Relaxed surfaces of MgTe (F-43m)

Miller indices refer to the conventional cell with roughly a = 6.4 Å. A slab's termination, or an adsorbate's site, needn't be the most stable one. Unless it was free, the lattice is the bulk crystal's, which may come from another functional.

A (110) slab (4 Mg and 4 Te atoms), relaxed in r2SCAN+rVV10:
8
Lattice="4.5547 0 0 0 6.4413 0 0 0 21.1521" pbc="T T F"
Te 2.277 1.593 6.954
Mg 0 0.315 7.72
Mg 2.277 3.066 9.281
Te 0 4.687 9.529
Te 2.277 1.466 11.623
Mg 0 6.287 11.871
Mg 2.277 3.535 13.432
Te 0 4.814 14.198

A (110) slab with CO added as an adsorbate (1 C, 8 Mg, 1 O and 8 Te atoms), relaxed in r2SCAN+rVV10 with the first 8 atoms held:
18
Lattice="4.5547 6.4413 0 -4.5547 6.4413 0 0 0 21.1521" pbc="T T F"
Te -2.277 8.034 5.704
Te 2.277 8.034 5.704
Mg 0 0.315 6.47
Mg 0 6.756 6.47
Mg -2.277 9.508 8.031
Mg 2.277 9.508 8.031
Te 0 4.687 8.279
Te 0 11.128 8.279
Te -2.275 7.917 10.382
Te 2.278 7.903 10.365
Mg -0.005 6.281 10.615
Mg 0.009 12.724 10.614
Mg 2.281 3.557 12.179
Mg -2.277 3.394 12.35
Te 0 4.82 12.954
Te 0.004 11.267 12.955
C 2.26 8.38 14.161
O 2.244 7.722 15.07

A (110) slab with CO added as an adsorbate (1 C, 8 Mg, 1 O and 8 Te atoms), relaxed in r2SCAN+rVV10 with the first 8 atoms held:
18
Lattice="4.5547 6.4413 0 -4.5547 6.4413 0 0 0 21.1521" pbc="T T F"
Te -2.277 8.034 5.704
Te 2.277 8.034 5.704
Mg 0 0.315 6.47
Mg 0 6.756 6.47
Mg -2.277 9.508 8.031
Mg 2.277 9.508 8.031
Te 0 4.687 8.279
Te 0 11.128 8.279
Te -2.274 7.916 10.381
Te 2.282 7.907 10.364
Mg -0.003 6.282 10.613
Mg 0.011 12.722 10.613
Mg 2.282 3.552 12.181
Mg -2.271 3.379 12.364
Te 0.012 11.255 12.95
Te -0.001 4.816 12.95
O 2.284 8.243 14.021
C 2.285 7.352 14.724
